Relaxed structures from a DFT study of a Si dangling bond (backed by two Si and one O) near the interface of HfO2/SiO2 on Si(001)

They can include metastable forms and reference structures, such as a clean host or a free molecule. Learned potentials proposed many of the starting structures, and made any amorphous part.

A reaction's end (ClH5Hf33O131Si122), relaxed in r2SCAN:
292
Lattice="10.8885 0 0 0 10.8885 0 1.0762 -0.3654 37.9438" pbc="T T T"
O 2.828 2.716 0.122
O 8.289 8.101 0.174
Si 9.436 9.253 0.245
Si 4.008 3.838 0.272
Si 1.566 1.718 0.395
Si 1.975 7.028 0.357
Si 4.072 9.369 0.394
Si 7.484 1.78 0.548
Si 7.173 6.957 0.473
Si 9.151 3.559 0.583
Si 0.21 8.124 1.519
Si 2.793 0.032 1.588
Si 5.643 2.756 1.63
Si 8.452 -0.001 1.693
Si 2.997 5.442 1.701
Si 5.6 8.174 1.717
Si 0.069 2.742 1.83
Si 8.273 5.365 1.772
Si 4.236 1.356 2.95
Si 1.526 4.135 3.046
Si 9.748 6.773 2.97
Si 1.494 9.51 2.973
Si 7 9.551 3.021
Si 6.889 4.082 3.132
Si 4.309 6.784 3.105
Si 9.749 1.273 3.171
Si 8.365 8.14 4.343
Si 5.589 0.001 4.354
Si 2.89 2.713 4.351
Si 8.306 2.68 4.411
Si 0.172 5.463 4.41
Si 2.872 8.165 4.359
Si 5.605 5.441 4.51
Si 0.216 10.809 4.469
Si 9.685 4.067 5.741
Si 1.524 6.817 5.75
Si 4.244 9.518 5.733
Si 1.564 1.347 5.761
Si 6.938 1.335 5.753
Si 4.208 4.055 5.779
Si 7.017 6.81 5.778
Si 9.693 9.469 5.772
Si 2.907 -0.012 7.13
Si 8.311 -0.036 7.087
Si 5.593 2.698 7.112
Si 11.046 2.7 7.094
Si 2.857 5.442 7.106
Si 8.347 5.42 7.137
Si 11.05 8.122 7.135
Si 5.615 8.162 7.105
Si 9.666 1.331 8.441
Si 4.266 1.348 8.497
Si 1.492 4.088 8.455
Si 6.953 4.05 8.472
Si 4.241 6.784 8.456
Si 9.696 6.775 8.514
Si 1.529 9.489 8.465
Si 6.976 9.511 8.479
Si 11.005 -0.065 9.778
Si 5.639 -0.015 9.846
Si 2.878 2.749 9.786
Si 8.3 2.67 9.828
Si 5.586 5.415 9.817
Si 2.907 8.15 9.837
Si 11.042 5.41 9.87
Si 8.314 8.139 9.854
Si 1.511 1.32 11.026
Si 9.63 4.042 11.184
Si 4.214 4.092 11.204
Si 1.53 6.8 11.196
Si 6.927 6.769 11.188
Si 4.309 9.5 11.197
Si 9.659 9.512 11.228
Si 6.97 1.321 11.258
Si 2.897 0.043 12.396
Si 11.02 2.583 12.39
Si 8.248 5.402 12.549
Si 5.543 2.688 12.553
Si 2.906 5.5 12.591
Si 5.647 8.138 12.624
Si 11.053 8.157 12.55
Si 8.286 -0.079 12.671
Si 1.499 3.961 13.652
Si 1.615 9.566 13.759
Si 4.249 1.263 13.905
Si 9.734 1.289 13.912
Si 6.816 4.051 13.936
Si 9.688 6.765 13.855
Si 4.196 6.911 14.054
Si 7.005 9.42 14.147
Si 10.811 5.052 14.958
Si 2.634 2.481 15.074
Si 8.51 2.912 15.079
Si 0.517 0.15 15.177
Si 3.272 8.798 15.229
Si 5.109 10.378 15.208
O 9.333 4.323 15.259
Si 5.795 5.733 15.284
Si 8.253 7.75 15.45
O 1.516 1.39 15.602
O 7.032 6.704 15.722
Cl 1.368 6.305 15.971
H 10.941 2.902 16.308
O 2.928 3.309 16.488
H 1.323 3.786 16.532
O 11.232 3.817 16.451
H 5.374 -0.04 16.599
O 8.384 2.187 16.553
O 11.199 10.27 16.619
O 5.131 5.338 16.726
O 2.578 8.816 16.745
O 8.949 7.925 16.943
Si 1.296 9.382 17.585
O 6.91 3.812 17.843
Si 8.13 2.774 18.048
Si 2.847 3.275 18.131
Si 5.564 4.656 18.115
O 10.207 5.836 18.053
Si 9.859 7.418 18.203
O 11.249 8.239 18.235
O 2.843 1.739 18.579
O 9.565 3.356 18.584
O 1.475 4.031 18.593
O 4.228 3.912 18.661
Si 10.767 4.485 18.791
O 1.919 10.213 18.824
O 7.507 1.643 19.008
O 6.002 5.649 19.313
Si 2.14 0.717 19.605
O 9.057 7.68 19.628
O 0.684 1.362 19.954
O 6.728 10.157 19.972
Si 7.604 0.624 20.257
O 9.207 0.336 20.389
O 10.781 4.853 20.351
Si 6.422 5.246 20.831
O 3.008 0.554 20.947
Si 10.453 1.091 21.064
O 7.862 4.574 21.087
Si 9.242 7.999 21.215
Hf 6.048 8.871 21.295
O 5.324 4.207 21.458
O 6.413 6.716 21.536
O 10.407 8.976 21.558
O 7.164 1.244 21.675
O 3.293 5.792 21.671
O 10.071 2.457 21.923
Hf 9.723 4.497 21.892
O 4.203 8.274 21.905
O 7.899 8.616 22.026
O 9.351 6.623 22.126
O 1.599 7.74 22.141
O 2.896 3.169 22.184
Si 3.925 4.4 22.212
O 11.062 0.306 22.348
Si 3.06 7.223 22.372
O 5.449 10.316 22.582
Hf 3.186 1.07 22.849
Hf 0.722 9.259 23.114
O 11.318 4.855 23.189
O 2.61 9.981 23.318
Hf 7.607 6.693 23.356
Hf 6.622 0.892 23.555
O 4.953 2.004 23.604
O 1.607 1.854 23.746
O 6.501 5.056 23.829
O 3.865 4.639 23.867
Hf 10.46 1.568 23.974
O 8.438 2.036 24.024
O 8.883 4.909 23.98
O 3.381 7.239 24.05
O 5.914 7.659 24.075
Hf 4.476 9.223 24.122
Hf 1.871 3.867 24.197
O 11.496 7.859 24.655
O 10.648 10.627 24.739
Hf 10.456 6.074 24.755
O 8.757 7.499 24.813
O 6.245 10.19 24.902
Hf 7.527 3.65 25.031
Hf 5.068 5.961 24.996
O 3.739 0.39 25.053
O 11.022 3.103 25.276
O 1.404 5.516 25.497
O 6.616 1.705 25.571
Hf 4.576 2.237 25.746
O 2.745 3.038 25.913
O 5.613 4.049 25.936
Hf 2.186 7.354 26.013
O 3.742 8.815 26.026
O 6.726 6.296 26.338
O 3.787 6.061 26.517
O 8.618 9.797 26.541
O 9.807 6.022 26.626
Hf 6.833 -0.218 26.773
O 1.47 0.801 26.844
Hf 8.314 7.617 26.804
Hf 10.538 10.446 26.792
O 8.017 3.787 26.925
O 1.298 9.145 26.869
Hf 3.037 10.505 26.903
O 9.937 1.477 27.039
Hf 0.953 2.739 27.166
O 4.714 0.903 27.358
O 6.505 8.839 27.564
Hf 6.526 4.94 27.906
O 9.988 7.971 28.035
O 1.973 6.938 28.076
O 7.284 1.152 28.21
O 10.406 3.935 28.214
O 2.253 3.816 28.323
Hf 8.892 2.517 28.387
O 4.92 3.678 28.442
Hf 3.39 5.495 28.494
O 8.037 6.195 28.565
Hf 9.967 5.874 28.761
O 5.236 6.404 28.858
O 2.786 9.752 28.863
O 10.637 10.358 28.874
Hf 0.85 8.534 28.98
Hf 5.611 1.898 29.213
O 0.934 1.887 29.344
O 7.308 3.487 29.413
Hf 5.766 8.349 29.39
O 5.42 10.507 29.67
O 3.736 1.529 29.895
O 11.089 6.953 30.115
Hf 2.363 2.99 30.2
O 9.293 1.904 30.281
O 2.919 5.13 30.381
O 7.38 8.216 30.365
Hf 3.613 10.386 30.522
Hf 10.908 0.509 30.585
O 9.538 4.688 30.741
O 4.402 8.49 30.889
O 0.93 9.38 30.887
O 5.853 2.52 31.242
Hf 7.934 3.261 31.4
O 1.948 0.876 31.599
O 1.055 3.709 31.648
Si 7.709 8.413 31.934
Si 10.577 4.523 31.958
O 3.499 3.393 32.07
O 7.065 4.943 32.065
Hf 11.164 7.885 32.136
O 9.171 7.851 32.193
O 9.881 0.099 32.27
O 2.391 7.23 32.256
O 7.46 9.962 32.3
Si 4.828 2.612 32.512
Hf 2.514 5.201 32.454
O 7.808 1.715 32.622
O 11.233 5.832 32.625
O 3.206 9.851 32.699
O 6.497 7.602 32.752
Si 8.407 0.254 32.912
O 4.257 1.127 32.88
O 4.715 5.957 32.933
Si 2.742 0.488 32.989
Hf 4.049 7.968 32.959
O 9.752 3.605 33.055
Si 6.365 5.949 33.081
O 5.431 3.328 33.847
O 11.182 8.732 33.927
O 1.907 0.785 34.301
O 2.43 5.2 34.413
O 8.254 0.068 34.534
O 7.169 5.838 34.495
Si 9.966 3.443 34.718
O 3.404 7.619 34.813
O 11.491 2.89 35.056
O 8.77 2.514 35.243
O 9.239 7.466 35.228
O 3.469 2.538 35.318
O 9.621 4.917 35.273
Si 1.936 1.96 35.43
Si 5.096 2.797 35.369
Si 2.426 6.454 35.432
Si 10.736 8.14 35.352
Si 7.794 1.242 35.543
O 6.181 1.568 35.506
Si 8.466 6.061 35.46
O 11.806 6.983 35.715
O 5.417 3.798 36.616
O 10.78 9.218 36.596
O 1.833 1.263 36.888
O 2.84 5.871 36.893
O 8.135 0.772 37.04
O 7.835 5.986 36.955
H 5.797 9.575 37.127
H 10.713 3.614 37.197
O 4.064 7.869 37.866

A reaction's end (ClH5Hf33O131Si122), relaxed in r2SCAN:
292
Lattice="10.8885 0 0 0 10.8885 0 1.0762 -0.3654 37.9438" pbc="T T T"
O 2.858 2.736 0.127
O 8.32 8.119 0.178
Si 9.465 9.274 0.239
Si 4.038 3.86 0.266
Si 1.596 1.738 0.401
Si 2.009 7.054 0.356
Si 4.107 9.394 0.394
Si 7.517 1.803 0.548
Si 7.204 6.976 0.474
Si 9.188 3.585 0.582
Si 0.247 8.155 1.519
Si 2.832 0.057 1.592
Si 5.681 2.788 1.632
Si 8.492 0.026 1.693
Si 3.036 5.47 1.7
Si 5.637 8.203 1.72
Si 0.106 2.773 1.834
Si 8.313 5.391 1.774
Si 4.277 1.385 2.953
Si 1.567 4.166 3.049
Si 9.789 6.802 2.973
Si 1.534 9.538 2.977
Si 7.039 9.581 3.023
Si 6.932 4.111 3.138
Si 4.348 6.812 3.108
Si 9.79 1.302 3.174
Si 8.409 8.174 4.346
Si 5.634 0.035 4.361
Si 2.934 2.746 4.354
Si 8.354 2.714 4.42
Si 0.219 5.499 4.416
Si 2.917 8.197 4.365
Si 0.263 -0.044 4.473
Si 5.651 5.475 4.514
Si 4.29 9.551 5.741
Si 1.613 1.381 5.768
Si 6.985 1.37 5.76
Si 4.255 4.089 5.781
Si 9.74 4.101 5.753
Si 7.063 6.846 5.784
Si 1.571 6.853 5.76
Si 9.738 9.506 5.774
Si 2.958 0.027 7.14
Si 8.363 0.004 7.093
Si 0.22 2.739 7.111
Si 5.642 2.737 7.117
Si 2.912 5.48 7.113
Si 8.399 5.459 7.142
Si 0.209 8.166 7.142
Si 5.666 8.2 7.117
Si 4.322 1.387 8.506
Si 9.72 1.371 8.451
Si 1.567 4.124 8.476
Si 7.005 4.091 8.475
Si 4.295 6.819 8.47
Si 9.748 6.818 8.52
Si 1.575 9.535 8.477
Si 7.028 9.556 8.489
Si 11.059 -0.011 9.801
Si 8.351 2.714 9.831
Si 2.965 2.793 9.819
Si 5.649 5.455 9.834
Si 2.955 8.191 9.84
Si 5.696 0.034 9.859
Si 11.102 5.453 9.869
Si 8.37 8.188 9.862
Si 1.57 1.382 11.046
Si 9.685 4.091 11.176
Si 1.589 6.833 11.203
Si 6.982 6.825 11.199
Si 4.353 9.545 11.192
Si 9.709 9.557 11.245
Si 7.033 1.37 11.276
Si 4.329 4.116 11.255
Si 2.962 0.095 12.398
Si 11.069 2.655 12.4
Si 8.324 5.463 12.547
Si 2.974 5.522 12.585
Si 5.685 8.189 12.624
Si 11.105 8.192 12.555
Si 8.336 -0.025 12.69
Si 5.688 2.742 12.652
Si 1.54 4.036 13.673
Si 1.658 9.615 13.745
Si 4.285 1.324 13.922
Si 9.8 1.344 13.913
Si 9.703 6.839 13.879
Si 7.025 4.13 14.035
Si 4.257 6.921 14.04
Si 7.007 9.492 14.152
Si 10.952 5.235 14.983
Si 2.631 2.536 15.052
Si 0.564 0.207 15.168
Si 8.775 3.002 15.182
Si 3.275 8.775 15.203
Si 5.091 10.405 15.23
Si 5.856 5.778 15.313
Si 8.247 7.854 15.456
O 1.581 1.41 15.606
O 9.889 4.14 15.65
O 7.062 6.78 15.776
O 0.95 6.148 16.021
O 3.041 3.365 16.396
O 8.266 2.198 16.513
H 5.357 -0.052 16.634
O 11.214 10.306 16.599
O 5.109 5.423 16.723
H 1.507 5.703 16.667
O 2.492 8.684 16.68
O 8.941 8.105 16.933
Si 1.285 9.378 17.529
O 6.522 3.558 17.808
Si 7.911 2.74 17.997
Si 2.615 3.379 17.957
O 1.117 4.051 18.088
Si 5.352 4.631 18.105
O 10.037 5.942 18.051
Si 9.793 7.534 18.203
O 11.227 8.295 18.258
O 2.669 1.884 18.54
O 9.27 3.495 18.499
O 3.873 4.173 18.631
Si 10.527 4.528 18.681
O 2.066 10.224 18.707
O 7.486 1.561 18.984
Cl 4.505 8.188 18.984
H 3.606 9.155 19.011
O 5.991 5.529 19.286
Si 2.098 0.76 19.536
O 8.993 7.795 19.618
O 0.586 1.243 19.877
O 6.691 10.157 20
Si 7.554 0.611 20.28
O 10.756 4.74 20.252
O 9.144 0.294 20.462
Si 6.38 5.173 20.822
O 2.973 0.58 20.868
Si 10.418 1.048 21.068
O 7.826 4.525 21.102
Si 9.156 8.014 21.223
Hf 5.936 8.812 21.216
O 5.267 4.141 21.433
O 6.333 6.652 21.507
O 10.32 8.969 21.632
O 7.091 1.29 21.659
O 3.263 5.771 21.682
O 10.067 2.434 21.907
Hf 9.715 4.481 21.852
O 7.788 8.568 22.009
O 9.289 6.593 22.057
O 1.552 7.713 22.149
O 4.155 8.25 22.054
O 2.83 3.146 22.162
Si 3.878 4.36 22.2
O 11.083 0.295 22.339
Si 2.999 7.176 22.425
O 5.379 10.301 22.542
Hf 3.143 1.031 22.81
Hf 0.68 9.238 23.141
O 11.293 4.84 23.159
Hf 7.551 6.648 23.324
O 2.563 9.971 23.305
Hf 6.564 0.857 23.52
O 4.889 1.97 23.58
O 1.594 1.825 23.76
O 6.464 5.006 23.823
O 3.834 4.584 23.859
O 8.855 4.868 23.944
Hf 10.436 1.545 23.969
O 8.414 1.987 24.011
O 3.311 7.167 24.093
O 5.872 7.594 24.097
Hf 4.453 9.18 24.103
Hf 1.836 3.837 24.191
Hf 10.414 6.036 24.748
O 11.451 7.824 24.668
O 10.622 10.6 24.732
O 8.712 7.448 24.785
O 6.222 10.144 24.868
Hf 7.502 3.606 25.014
Hf 5.032 5.908 25.006
O 3.713 0.351 25.05
O 10.987 3.08 25.266
O 6.572 1.669 25.534
O 1.359 5.477 25.495
Hf 4.532 2.202 25.722
O 2.709 3.018 25.915
O 5.586 4.005 25.938
Hf 2.151 7.315 26.019
O 3.703 8.779 26.016
O 6.693 6.26 26.343
O 3.752 6.017 26.527
O 8.593 9.764 26.519
O 9.762 5.988 26.616
Hf 6.81 -0.246 26.739
O 1.444 0.774 26.841
Hf 8.283 7.582 26.784
Hf 10.511 10.416 26.79
O 7.988 3.749 26.91
O 1.269 9.117 26.869
Hf 3.012 10.473 26.892
O 9.915 1.449 27.03
Hf 0.932 2.714 27.165
O 4.683 0.886 27.348
O 6.477 8.82 27.55
Hf 6.502 4.908 27.906
O 9.964 7.94 28.018
O 1.944 6.908 28.085
O 7.255 1.125 28.182
O 10.377 3.908 28.206
O 2.227 3.793 28.33
Hf 8.866 2.486 28.375
O 4.894 3.663 28.462
Hf 3.372 5.47 28.505
O 8.012 6.168 28.565
Hf 9.942 5.85 28.755
O 5.218 6.386 28.86
O 2.764 9.723 28.857
O 10.607 10.331 28.873
Hf 0.825 8.509 28.974
Hf 5.587 1.867 29.203
O 0.916 1.862 29.346
O 7.29 3.458 29.405
Hf 5.754 8.331 29.384
O 5.397 10.488 29.665
O 3.716 1.504 29.896
O 11.056 6.935 30.114
Hf 2.346 2.966 30.205
O 9.268 1.873 30.273
O 2.896 5.107 30.391
O 7.372 8.214 30.362
Hf 3.588 10.36 30.516
Hf 10.888 0.486 30.583
O 9.527 4.66 30.741
O 4.39 8.469 30.884
O 0.918 9.359 30.881
O 5.841 2.492 31.237
Hf 7.918 3.238 31.393
O 1.933 0.856 31.604
O 1.043 3.682 31.658
Si 7.701 8.402 31.932
Si 10.566 4.5 31.959
O 3.491 3.373 32.075
O 7.059 4.921 32.069
Hf 11.155 7.863 32.131
O 9.162 7.839 32.195
O 9.872 0.085 32.275
O 2.383 7.206 32.255
O 7.451 9.948 32.315
Si 4.822 2.59 32.51
Hf 2.503 5.178 32.462
O 7.8 1.702 32.63
O 11.224 5.811 32.622
O 6.49 7.584 32.745
O 3.195 9.832 32.696
Si 8.399 0.241 32.92
O 4.249 1.108 32.886
O 4.713 5.939 32.943
Hf 4.045 7.949 32.949
Si 2.734 0.47 32.991
O 9.746 3.59 33.063
Si 6.363 5.933 33.085
O 5.435 3.308 33.841
O 11.187 8.718 33.92
O 1.912 0.774 34.312
O 2.425 5.197 34.425
O 8.255 0.062 34.545
O 7.177 5.833 34.498
Si 9.969 3.437 34.722
O 3.404 7.618 34.81
O 11.495 2.881 35.062
O 9.247 7.466 35.231
O 3.476 2.537 35.322
O 8.774 2.511 35.255
O 9.627 4.913 35.276
Si 1.944 1.956 35.434
Si 5.103 2.793 35.368
Si 2.431 6.456 35.436
Si 10.744 8.139 35.35
O 6.187 1.565 35.521
Si 8.475 6.06 35.461
Si 7.8 1.239 35.553
O 11.812 6.984 35.728
O 5.433 3.808 36.605
O 10.796 9.229 36.587
O 1.853 1.27 36.901
O 2.861 5.89 36.9
O 7.853 5.998 36.962
O 8.149 0.779 37.053
H 5.832 9.6 37.127
H 10.752 3.645 37.199
O 4.101 7.892 37.864

A reaction's end (ClH5Hf33O131Si122), relaxed in r2SCAN:
292
Lattice="10.8885 0 0 0 10.8885 0 1.0762 -0.3654 37.9438" pbc="T T T"
O 2.871 2.732 0.122
O 8.335 8.115 0.176
Si 9.477 9.272 0.244
Si 4.05 3.859 0.268
Si 1.608 1.737 0.4
Si 2.02 7.05 0.357
Si 4.122 9.388 0.394
Si 7.528 1.801 0.548
Si 7.216 6.975 0.477
Si 9.2 3.58 0.583
Si 0.26 8.151 1.521
Si 2.845 0.053 1.589
Si 5.692 2.784 1.632
Si 8.502 0.023 1.695
Si 3.047 5.466 1.702
Si 5.651 8.199 1.723
Si 0.119 2.768 1.835
Si 8.327 5.387 1.773
Si 4.29 1.378 2.953
Si 9.804 6.795 2.974
Si 1.551 9.532 2.977
Si 7.054 9.575 3.027
Si 6.947 4.106 3.137
Si 1.581 4.158 3.051
Si 4.363 6.805 3.109
Si 9.803 1.296 3.176
Si 8.425 8.167 4.348
Si 5.649 0.029 4.362
Si 2.949 2.738 4.356
Si 8.367 2.709 4.42
Si 0.233 5.49 4.418
Si 2.933 8.191 4.366
Si 5.667 5.468 4.514
Si 0.279 10.837 4.472
Si 4.307 9.543 5.744
Si 1.629 1.369 5.77
Si 6.999 1.365 5.76
Si 4.273 4.08 5.781
Si 9.754 4.092 5.756
Si 1.588 6.843 5.759
Si 7.08 6.837 5.786
Si 9.758 9.496 5.775
Si 2.974 0.014 7.145
Si 8.385 0.001 7.087
Si 0.235 2.726 7.111
Si 5.653 2.727 7.122
Si 8.415 5.45 7.147
Si 2.93 5.471 7.112
Si 0.228 8.153 7.142
Si 5.685 8.192 7.118
Si 4.334 1.376 8.515
Si 9.74 1.357 8.456
Si 1.586 4.11 8.47
Si 7.019 4.079 8.477
Si 4.313 6.81 8.47
Si 9.769 6.805 8.524
Si 1.595 9.516 8.48
Si 7.053 9.554 8.478
Si 11.081 -0.034 9.803
Si 8.368 2.702 9.832
Si 2.967 2.78 9.829
Si 5.664 5.444 9.834
Si 5.721 0.021 9.855
Si 11.128 5.435 9.867
Si 2.976 8.174 9.85
Si 8.396 8.192 9.854
Si 1.579 1.355 11.06
Si 9.711 4.074 11.172
Si 1.615 6.803 11.212
Si 7.002 6.834 11.174
Si 4.385 9.533 11.191
Si 7.054 1.354 11.277
Si 4.336 4.107 11.255
Si 9.739 9.539 11.26
Si 3.005 0.085 12.4
Si 11.051 2.606 12.417
Si 8.359 5.489 12.505
Si 5.702 2.738 12.634
Si 2.992 5.5 12.616
Si 5.705 8.167 12.624
Si 11.146 8.168 12.567
Si 8.363 -0.035 12.698
Si 1.554 3.965 13.663
Si 1.72 9.586 13.736
Si 4.317 1.328 13.932
Si 7.051 4.166 13.95
Si 9.728 6.824 13.896
Si 9.786 1.324 13.986
Si 4.288 6.915 14.067
Si 7.037 9.471 14.139
Si 10.936 5.142 14.933
Si 0.594 0.145 15.143
Si 2.636 2.484 15.092
Si 8.703 3.031 15.185
Si 3.346 8.792 15.239
Si 5.149 10.416 15.228
Si 5.896 5.753 15.315
Si 8.267 7.846 15.473
O 1.629 1.31 15.629
O 9.872 4.115 15.678
O 7.093 6.761 15.803
Cl 1.407 6.167 16.139
O 3.007 3.314 16.436
O 7.866 2.462 16.453
O 11.256 10.087 16.477
H 5.437 -0.042 16.627
O 5.176 5.318 16.708
O 2.648 8.729 16.76
O 8.956 8.146 16.949
H 9.839 0.305 17.435
O 9.945 1.258 17.518
Si 1.353 9.339 17.544
Si 7.763 2.743 18.041
Si 2.52 3.417 17.976
O 10.007 5.947 17.991
O 0.958 3.906 18.101
O 6.325 3.494 18.19
Si 5.238 4.676 18.181
Si 9.815 7.538 18.204
H 10.545 1.36 18.268
O 11.269 8.261 18.271
O 9.086 3.575 18.526
O 2.684 1.955 18.634
O 3.703 4.336 18.633
Si 10.419 4.517 18.652
O 1.933 10.322 18.691
O 7.448 1.437 18.919
O 5.856 5.673 19.311
Si 2.08 0.793 19.558
O 9.02 7.788 19.63
O 11.452 1.308 19.923
O 6.666 10.063 19.986
Si 7.524 0.545 20.244
O 10.677 4.771 20.22
O 9.128 0.276 20.448
Si 6.349 5.23 20.799
O 2.927 0.583 20.905
Si 10.374 1.056 21.088
O 7.797 4.579 21.08
Si 9.188 8.021 21.231
Hf 5.981 8.814 21.322
O 5.258 4.183 21.429
O 6.357 6.69 21.53
O 7.066 1.22 21.633
O 10.351 8.987 21.608
O 3.224 5.777 21.674
Hf 9.684 4.49 21.834
O 10.011 2.442 21.915
O 4.125 8.253 21.897
O 9.31 6.607 22.081
O 7.844 8.593 22.058
O 2.833 3.158 22.178
Si 3.868 4.385 22.196
O 1.527 7.716 22.167
O 11.036 0.308 22.36
Si 2.991 7.204 22.381
O 5.374 10.3 22.579
Hf 3.135 1.053 22.819
O 11.271 4.832 23.148
Hf 0.677 9.255 23.144
Hf 7.568 6.656 23.335
O 2.567 9.972 23.307
Hf 6.565 0.872 23.528
O 4.894 1.984 23.586
O 1.573 1.836 23.753
O 6.453 5.028 23.822
O 3.825 4.62 23.855
Hf 10.419 1.564 23.982
O 8.392 2.004 24.006
O 8.841 4.888 23.952
O 5.867 7.637 24.048
O 3.331 7.225 24.056
Hf 4.427 9.211 24.129
Hf 1.829 3.853 24.178
Hf 10.415 6.051 24.737
O 11.445 7.848 24.674
O 10.618 10.621 24.745
O 8.717 7.472 24.79
O 6.21 10.171 24.888
Hf 7.486 3.627 25.015
Hf 5.026 5.943 24.987
O 3.704 0.364 25.056
O 10.982 3.102 25.269
O 6.568 1.691 25.546
O 1.367 5.502 25.469
Hf 4.531 2.222 25.727
O 2.704 3.032 25.904
O 5.575 4.032 25.935
Hf 2.145 7.336 26.015
O 3.705 8.795 26.033
O 6.689 6.288 26.326
O 3.748 6.042 26.512
O 8.589 9.786 26.525
O 9.775 6.01 26.611
Hf 6.805 -0.227 26.754
O 1.442 0.793 26.849
Hf 8.285 7.604 26.784
Hf 10.507 10.433 26.797
O 7.984 3.774 26.907
O 1.271 9.138 26.872
Hf 3.008 10.494 26.907
O 9.911 1.468 27.029
Hf 0.929 2.732 27.163
O 4.68 0.906 27.352
O 6.48 8.834 27.554
Hf 6.499 4.932 27.895
O 9.964 7.963 28.018
O 1.936 6.921 28.074
O 7.255 1.148 28.189
O 10.378 3.929 28.204
O 2.23 3.81 28.322
Hf 8.865 2.51 28.376
O 4.895 3.682 28.454
Hf 3.37 5.489 28.495
O 8.012 6.189 28.551
Hf 9.943 5.87 28.751
O 5.215 6.404 28.849
O 2.762 9.739 28.866
O 10.608 10.35 28.878
Hf 0.825 8.527 28.978
Hf 5.589 1.893 29.204
O 0.917 1.883 29.346
O 7.29 3.485 29.403
Hf 5.756 8.345 29.387
O 5.401 10.501 29.66
O 3.718 1.521 29.895
O 11.058 6.952 30.112
Hf 2.349 2.985 30.2
O 9.269 1.895 30.271
O 2.898 5.127 30.381
O 7.373 8.219 30.364
Hf 3.596 10.378 30.52
Hf 10.892 0.506 30.586
O 9.529 4.68 30.739
O 4.394 8.485 30.885
O 0.915 9.376 30.884
O 5.843 2.513 31.235
Hf 7.92 3.258 31.393
O 1.936 0.871 31.603
O 1.047 3.701 31.652
Si 7.702 8.418 31.934
Si 10.568 4.517 31.956
O 3.495 3.393 32.069
O 7.063 4.941 32.069
Hf 11.156 7.88 32.135
O 9.164 7.857 32.197
O 9.873 0.105 32.274
O 2.387 7.224 32.255
O 7.452 9.966 32.305
Si 4.824 2.61 32.51
Hf 2.506 5.197 32.458
O 7.8 1.72 32.626
O 11.227 5.828 32.62
O 3.201 9.849 32.696
O 6.493 7.603 32.752
Si 8.399 0.259 32.917
O 4.251 1.127 32.88
O 4.717 5.955 32.941
Si 2.737 0.486 32.991
Hf 4.048 7.964 32.954
O 9.751 3.603 33.059
Si 6.367 5.949 33.087
O 5.438 3.324 33.841
O 11.192 8.731 33.924
O 1.916 0.787 34.312
O 2.429 5.208 34.419
O 8.254 0.074 34.539
O 7.18 5.846 34.499
Si 9.975 3.448 34.72
O 3.407 7.628 34.811
O 11.501 2.892 35.059
O 8.78 2.519 35.25
O 9.252 7.476 35.232
O 3.481 2.549 35.319
O 9.632 4.923 35.273
Si 1.95 1.967 35.435
Si 5.109 2.805 35.368
Si 2.435 6.462 35.436
Si 10.749 8.147 35.354
O 6.192 1.576 35.517
Si 8.479 6.069 35.463
Si 7.805 1.249 35.552
O 11.816 6.989 35.725
O 5.44 3.816 36.607
O 10.806 9.234 36.591
O 1.862 1.277 36.899
O 2.867 5.892 36.897
O 8.157 0.785 37.049
O 7.86 6.002 36.963
H 5.847 9.592 37.126
H 10.763 3.637 37.198
O 4.118 7.884 37.862
